Relaxed structures: I4/mcm Ni2B(110) on P63/mmc Ru(0001)

3 cells of Ni2B(110) on 7 of Ru(0001), with [1-13] along [5-4-10]; the film is strained by +2.6% and −1.7% in the plane and +0.1% along its normal. The learned potential PET-MAD placed the film on the substrate, for up to three pairs of terminations. DFT then relaxed up to 6 Å on each side of the interface, with the rest of the substrate held and the rest of the film rigid, and the same atoms of each slab alone.

The interface (24 B, 48 Ni and 42 Ru atoms), relaxed in r2SCAN+rVV10:
114
Lattice="-1.3496 7.0126 0 -5.3983 -4.6751 0 0 0 38.4" pbc="T T F"
Ru -5.397 -3.118 6.623
Ru -4.048 -0.78 6.623
Ru -1.349 -0.78 6.623
Ru -5.397 1.557 6.623
Ru -2.698 1.557 6.623
Ru -4.048 3.895 6.623
Ru -1.349 3.895 6.623
Ru -5.398 -1.558 8.675
Ru -2.699 -1.558 8.675
Ru -4.049 0.779 8.675
Ru -1.349 0.78 8.675
Ru -5.398 3.117 8.675
Ru -2.699 3.117 8.675
Ru -1.349 5.455 8.675
Ru -5.399 -3.118 10.826
Ru -4.049 -0.78 10.826
Ru -1.35 -0.78 10.826
Ru -5.399 1.557 10.826
Ru -2.7 1.557 10.826
Ru -4.049 3.895 10.826
Ru -1.35 3.895 10.826
Ru -5.416 -1.553 12.972
Ru -2.699 -1.575 12.972
Ru -4.04 0.787 12.97
Ru -1.358 0.782 12.973
Ru -5.394 3.122 12.976
Ru -2.702 3.117 12.976
Ru -1.356 5.448 12.974
Ru -4.052 -0.782 15.038
Ru -5.399 -3.106 15.069
Ru -1.364 -0.786 15.079
Ru -5.392 1.554 15.067
Ru -2.687 1.58 15.129
Ru -4.048 3.876 15.148
Ru -1.379 3.903 15.135
Ru -5.369 -1.506 17.127
Ru -4.034 0.729 17.114
Ru -1.326 0.755 17.137
Ru -5.46 3.086 17.145
Ru -1.344 5.512 17.144
Ru -2.75 -1.534 17.156
Ru -2.712 3.118 17.382
Ni -6.186 -0.202 19.241
Ni -0.412 2.126 19.248
Ni -2.363 0.725 19.273
Ni -4.589 1.598 19.262
Ni -4.829 3.95 19.273
Ni -2.981 5.417 19.274
Ni -4.003 -0.848 20.204
Ni -6.73 2.274 20.211
Ni -2.648 3.044 20.189
B -6.029 -1.312 20.914
B -1.989 -0.444 20.906
B -5.372 0.689 20.891
B -1.355 1.456 20.922
B -4.68 2.728 20.927
B -3.951 4.661 20.936
Ni -4.676 -2.798 21.479
Ni -3.391 1.125 21.479
Ni -1.941 4.976 21.482
Ni -2.893 -1.225 22.633
Ni -5.131 -0.462 22.627
Ni -1.079 0.317 22.631
Ni -5.59 1.885 22.625
Ni -1.547 2.656 22.627
Ni -3.772 3.444 22.633
Ni -4.687 -2.793 23.802
Ni -3.335 1.102 23.803
Ni -1.986 5.001 23.804
B -6.035 -1.235 24.362
B -1.986 -0.456 24.362
B -5.36 0.713 24.362
B -1.312 1.492 24.362
B -4.686 2.661 24.362
B -4.011 4.609 24.362
Ni -4.01 -0.845 24.936
Ni -6.71 2.272 24.936
Ni -2.661 3.051 24.936
Ni -5.811 -2.403 26.104
Ni -6.258 -0.066 26.103
Ni -2.21 0.713 26.103
Ni -4.462 1.492 26.104
Ni -4.909 3.83 26.103
Ni -3.112 5.388 26.104
Ni -4.011 -0.845 27.271
Ni -6.71 2.272 27.271
Ni -2.661 3.051 27.271
B -6.035 -1.236 27.837
B -1.987 -0.457 27.837
B -5.361 0.712 27.837
B -1.312 1.491 27.837
B -4.686 2.66 27.837
B -4.011 4.608 27.837
Ni -4.684 -2.793 28.423
Ni -3.335 1.103 28.423
Ni -1.985 4.999 28.423
Ni -2.889 -1.236 29.558
Ni -5.135 -0.459 29.559
Ni -1.086 0.32 29.559
Ni -5.588 1.881 29.558
Ni -1.54 2.66 29.558
Ni -3.786 3.437 29.559
Ni -4.686 -2.797 30.79
Ni -3.337 1.099 30.79
Ni -1.987 4.995 30.79
B -6.035 -1.241 31.297
B -1.987 -0.462 31.297
B -5.358 0.717 31.296
B -1.309 1.496 31.296
B -4.686 2.655 31.297
B -4.008 4.613 31.296
Ni -4.01 -0.848 31.794
Ni -6.709 2.269 31.794
Ni -2.66 3.048 31.794

The strained slab of I4/mcm Ni2B(110) alone (24 B and 48 Ni atoms), relaxed in r2SCAN+rVV10:
72
Lattice="-1.3496 7.0126 0 -5.3983 -4.6751 0 0 0 25.6" pbc="T T F"
Ni -5.826 -2.399 6.554
Ni -6.253 -0.069 6.554
Ni -2.204 0.71 6.554
Ni -4.476 1.497 6.554
Ni -4.904 3.827 6.554
Ni -3.127 5.393 6.554
Ni -4.015 -0.844 7.463
Ni -6.714 2.272 7.463
Ni -2.666 3.052 7.463
B -6.04 -1.234 8.158
B -1.991 -0.455 8.158
B -5.365 0.714 8.158
B -1.316 1.493 8.158
B -4.69 2.662 8.158
B -4.015 4.61 8.158
Ni -4.69 -2.792 8.745
Ni -3.341 1.104 8.745
Ni -1.991 5 8.745
Ni -2.897 -1.232 9.874
Ni -5.133 -0.457 9.874
Ni -1.084 0.322 9.874
Ni -5.596 1.885 9.874
Ni -1.548 2.664 9.874
Ni -3.784 3.439 9.874
Ni -4.69 -2.793 11.065
Ni -3.34 1.103 11.065
Ni -1.991 4.999 11.065
B -6.04 -1.235 11.614
B -1.991 -0.456 11.614
B -5.365 0.713 11.613
B -1.316 1.492 11.613
B -4.69 2.661 11.614
B -4.015 4.609 11.613
Ni -4.015 -0.845 12.188
Ni -6.714 2.272 12.188
Ni -2.666 3.051 12.188
Ni -5.816 -2.404 13.355
Ni -6.263 -0.066 13.355
Ni -2.214 0.713 13.355
Ni -4.467 1.492 13.355
Ni -4.913 3.83 13.355
Ni -3.117 5.388 13.355
Ni -4.015 -0.845 14.522
Ni -6.714 2.272 14.522
Ni -2.666 3.051 14.522
B -6.04 -1.236 15.088
B -1.991 -0.457 15.088
B -5.365 0.712 15.088
B -1.317 1.491 15.088
B -4.69 2.66 15.088
B -4.016 4.607 15.088
Ni -4.689 -2.793 15.674
Ni -3.34 1.103 15.674
Ni -1.99 4.999 15.674
Ni -2.894 -1.236 16.809
Ni -5.14 -0.459 16.811
Ni -1.091 0.32 16.811
Ni -5.593 1.881 16.809
Ni -1.544 2.66 16.809
Ni -3.79 3.437 16.811
Ni -4.691 -2.797 18.042
Ni -3.341 1.099 18.042
Ni -1.992 4.995 18.042
B -6.04 -1.241 18.549
B -1.991 -0.462 18.549
B -5.362 0.717 18.548
B -1.314 1.496 18.548
B -4.691 2.655 18.549
B -4.013 4.613 18.548
Ni -4.014 -0.848 19.045
Ni -6.714 2.268 19.045
Ni -2.665 3.048 19.045

The interface (24 B, 48 Ni and 42 Ru atoms), relaxed in r2SCAN+rVV10:
114
Lattice="-1.3496 7.0126 0 -5.3983 -4.6751 0 0 0 38.4" pbc="T T F"
Ru -5.397 -3.118 6.786
Ru -4.048 -0.78 6.786
Ru -1.349 -0.78 6.786
Ru -5.397 1.557 6.786
Ru -2.698 1.557 6.786
Ru -4.048 3.895 6.786
Ru -1.349 3.895 6.786
Ru -5.398 -1.558 8.838
Ru -2.699 -1.558 8.838
Ru -4.049 0.779 8.838
Ru -1.349 0.78 8.838
Ru -5.398 3.117 8.838
Ru -2.699 3.117 8.838
Ru -1.349 5.455 8.838
Ru -5.399 -3.118 10.99
Ru -4.049 -0.78 10.99
Ru -1.35 -0.78 10.99
Ru -5.399 1.557 10.99
Ru -2.7 1.557 10.99
Ru -4.049 3.895 10.99
Ru -1.35 3.895 10.99
Ru -5.417 -1.556 13.147
Ru -2.701 -1.552 13.142
Ru -4.05 0.765 13.13
Ru -1.343 0.768 13.14
Ru -5.406 3.132 13.125
Ru -2.697 3.118 13.125
Ru -1.378 5.443 13.123
Ru -2.688 1.54 15.218
Ru -5.437 1.563 15.161
Ru -4.023 3.92 15.228
Ru -5.406 -3.091 15.264
Ru -4.069 -0.823 15.256
Ru -1.379 -0.775 15.318
Ru -1.345 3.882 15.316
Ru -4.115 0.816 17.175
Ru -5.311 3.069 17.213
Ru -2.777 3.03 17.287
Ru -1.306 5.56 17.309
Ru -1.394 0.782 17.403
Ru -2.67 -1.601 17.571
Ru -5.455 -1.478 17.653
Ni -4.973 -3.519 19.207
Ni -3.286 0.292 19.23
Ni -2.062 4.25 19.189
B -4.789 1.909 19.441
B -4.153 3.795 19.356
B -5.403 -0.014 19.452
B -2.023 -1.242 19.649
B -1.421 0.729 19.727
B -0.788 2.701 19.657
Ni -4.09 -1.631 20.132
Ni -2.831 2.316 20.149
Ni -1.333 6.168 20.174
Ni -4.553 0.73 21.322
Ni -5.011 3.065 21.301
Ni -2.285 -0.074 21.415
Ni -0.531 1.53 21.41
Ni -0.948 3.863 21.367
Ni -3.224 4.606 21.357
Ni -4.108 -1.609 22.494
Ni -2.772 2.287 22.506
Ni -1.401 6.182 22.517
B -2.082 -1.247 23.094
B -5.445 -0.037 23.076
B -1.412 0.729 23.109
B -4.785 1.903 23.06
B -0.74 2.697 23.096
B -4.123 3.832 23.071
Ni -4.775 -3.554 23.66
Ni -3.443 0.338 23.661
Ni -2.086 4.232 23.659
Ni -2.984 -1.998 24.818
Ni -5.237 -1.219 24.819
Ni -1.188 -0.44 24.819
Ni -5.684 1.118 24.818
Ni -1.635 1.898 24.818
Ni -3.887 2.677 24.819
Ni -4.785 -3.557 25.986
Ni -3.436 0.339 25.986
Ni -2.086 4.235 25.986
B -2.086 -1.22 26.56
B -5.46 -0.051 26.56
B -1.411 0.729 26.56
B -4.785 1.897 26.56
B -0.737 2.676 26.56
B -4.111 3.845 26.56
Ni -4.11 -1.609 27.135
Ni -2.761 2.287 27.135
Ni -1.411 6.183 27.135
Ni -2.315 -0.047 28.301
Ni -4.557 0.729 28.302
Ni -0.508 1.508 28.302
Ni -5.014 3.07 28.301
Ni -0.965 3.849 28.301
Ni -3.208 4.625 28.302
Ni -4.111 -1.606 29.432
Ni -2.762 2.29 29.432
Ni -1.412 6.186 29.432
B -2.087 -1.216 30.03
B -5.462 -0.047 30.031
B -1.413 0.732 30.031
B -4.786 1.9 30.03
B -0.737 2.68 30.03
B -4.112 3.849 30.031
Ni -4.782 -3.555 30.713
Ni -3.433 0.341 30.713
Ni -2.083 4.237 30.713
Ni -2.984 -1.995 31.626
Ni -5.235 -1.217 31.627
Ni -1.186 -0.437 31.627
Ni -5.684 1.122 31.626
Ni -1.635 1.901 31.626
Ni -3.885 2.679 31.627

The strained slab of I4/mcm Ni2B(110) alone (24 B and 48 Ni atoms), relaxed in r2SCAN+rVV10:
72
Lattice="-1.3496 7.0126 0 -5.3983 -4.6751 0 0 0 25.6" pbc="T T F"
Ni -4.817 -3.541 6.543
Ni -3.468 0.355 6.543
Ni -2.118 4.25 6.543
B -2.118 -1.204 7.054
B -5.492 -0.035 7.054
B -1.443 0.744 7.054
B -4.817 1.913 7.054
B -0.769 2.692 7.054
B -4.142 3.861 7.054
Ni -4.142 -1.593 7.569
Ni -2.793 2.303 7.569
Ni -1.443 6.198 7.569
Ni -2.347 -0.033 8.776
Ni -4.588 0.743 8.776
Ni -0.539 1.522 8.776
Ni -5.046 3.083 8.776
Ni -0.998 3.862 8.776
Ni -3.239 4.639 8.776
Ni -4.142 -1.593 9.922
Ni -2.793 2.302 9.922
Ni -1.443 6.198 9.922
B -2.118 -1.204 10.501
B -5.492 -0.035 10.501
B -1.443 0.744 10.501
B -4.817 1.913 10.501
B -0.769 2.692 10.501
B -4.143 3.861 10.501
Ni -4.817 -3.542 11.085
Ni -3.468 0.354 11.085
Ni -2.118 4.25 11.085
Ni -3.016 -1.983 12.24
Ni -5.269 -1.204 12.24
Ni -1.22 -0.425 12.24
Ni -5.715 1.133 12.24
Ni -1.667 1.913 12.24
Ni -3.919 2.692 12.24
Ni -4.817 -3.542 13.407
Ni -3.468 0.354 13.407
Ni -2.118 4.25 13.407
B -2.118 -1.204 13.982
B -5.492 -0.036 13.982
B -1.443 0.744 13.982
B -4.817 1.912 13.982
B -0.769 2.691 13.982
B -4.143 3.86 13.982
Ni -4.142 -1.594 14.556
Ni -2.793 2.302 14.556
Ni -1.443 6.198 14.556
Ni -2.347 -0.032 15.722
Ni -4.589 0.744 15.723
Ni -0.54 1.523 15.723
Ni -5.046 3.085 15.722
Ni -0.997 3.864 15.722
Ni -3.24 4.64 15.723
Ni -4.143 -1.591 16.853
Ni -2.794 2.305 16.853
Ni -1.444 6.201 16.853
B -2.119 -1.201 17.451
B -5.494 -0.032 17.452
B -1.445 0.747 17.452
B -4.818 1.915 17.451
B -0.769 2.695 17.451
B -4.144 3.864 17.452
Ni -4.814 -3.54 18.134
Ni -3.465 0.356 18.134
Ni -2.115 4.252 18.134
Ni -3.016 -1.98 19.048
Ni -5.267 -1.202 19.048
Ni -1.218 -0.422 19.048
Ni -5.716 1.137 19.048
Ni -1.667 1.916 19.048
Ni -3.917 2.694 19.048
